Relaxed surfaces of NiNb2Se6 (P-3m1)

Miller indices refer to the conventional cell with roughly a = 3.5 Å, c = 17.6 Å. A slab's termination, or an adsorbate's site, needn't be the most stable one. Unless it was free, the lattice is the bulk crystal's, which may come from another functional.

A (0001) slab (4 Nb, 2 Ni and 12 Se atoms, net moment 0.2 μB), relaxed in r2SCAN+rVV10:
18
Lattice="3.4895 0 0 -1.7447 3.022 0 0 0 47.5658" pbc="T T F"
Se 0 2.015 7.353
Nb 0 0 9.02
Se 0 2.015 10.674
Se 1.745 1.007 13.62
Ni 0 0 14.858
Se 0 2.015 16.094
Se 1.745 1.007 18.973
Nb 0 0 20.629
Se 1.745 1.007 22.284
Se 0 2.015 25.282
Nb 0 0 26.937
Se 0 2.015 28.593
Se 1.745 1.007 31.472
Ni 0 0 32.708
Se 0 2.015 33.945
Se 1.745 1.007 36.892
Nb 0 0 38.545
Se 1.745 1.007 40.213
